Relaxed structures: CrFeCoGa

Films of CrFeCoGa with (110) faces were cut to different thicknesses. Each has the bulk's composition, and bare surfaces. The in-plane lattice was held at the bulk's, and all atoms relaxed.

CrFeCoGa (F-43m), spin-polarized, relaxed in PBEsol:
{"group": "F-43m", "cell": {"a": 5.632}, "sites": [["Co", "4d", 0.25, 0.25, 0.75], ["Cr", "4a", 0, 0, 0], ["Fe", "4c", 0.25, 0.25, 0.25], ["Ga", "4b", 0, 0, 0.5]]}

The (110) surface of CrFeCoGa (F-43m), 4.0 Å film, spin-polarized, relaxed in PBEsol:
8
Lattice="5.632 0 0 0 3.9824 0 0 0 14.9912" pbc="T T F"
Ga 0.003 1.991 6.183
Co 1.487 0 6.611
Fe 4.165 0 6.63
Cr 2.793 1.991 6.779
Cr 5.609 0 8.212
Fe 1.349 1.991 8.361
Co 4.303 1.991 8.38
Ga 2.819 0 8.809

The (110) surface of CrFeCoGa (F-43m), 6.0 Å film, spin-polarized, relaxed in PBEsol (doubtful):
12
Lattice="5.632 0 0 0 3.9824 0 0 0 16.9824" pbc="T T F"
Ga 0.016 1.991 6.209
Co 1.393 0 6.629
Fe 4.274 0 6.608
Cr 2.761 1.991 6.655
Ga 2.836 0 8.491
Cr 5.593 0 8.491
Fe 1.34 1.991 8.491
Co 4.319 1.991 8.491
Cr 2.761 1.991 10.328
Co 1.393 0 10.354
Fe 4.274 0 10.374
Ga 0.016 1.991 10.773

The (110) surface of CrFeCoGa (F-43m), 8.0 Å film, spin-polarized, relaxed in PBEsol (doubtful):
16
Lattice="5.632 0 0 0 3.9824 0 0 0 18.9736" pbc="T T F"
Ga 0.032 1.991 6.244
Co 1.384 0 6.642
Fe 4.26 0 6.631
Cr 2.832 1.991 6.553
Cr 5.621 0 8.42
Ga 2.805 0 8.537
Fe 1.365 1.991 8.464
Co 4.229 1.991 8.496
Ga 5.621 1.991 10.436
Co 1.413 0 10.478
Fe 4.181 0 10.509
Cr 2.805 1.991 10.553
Fe 1.444 1.991 12.342
Co 4.2 1.991 12.332
Cr 0.016 0 12.42
Ga 2.848 0 12.73
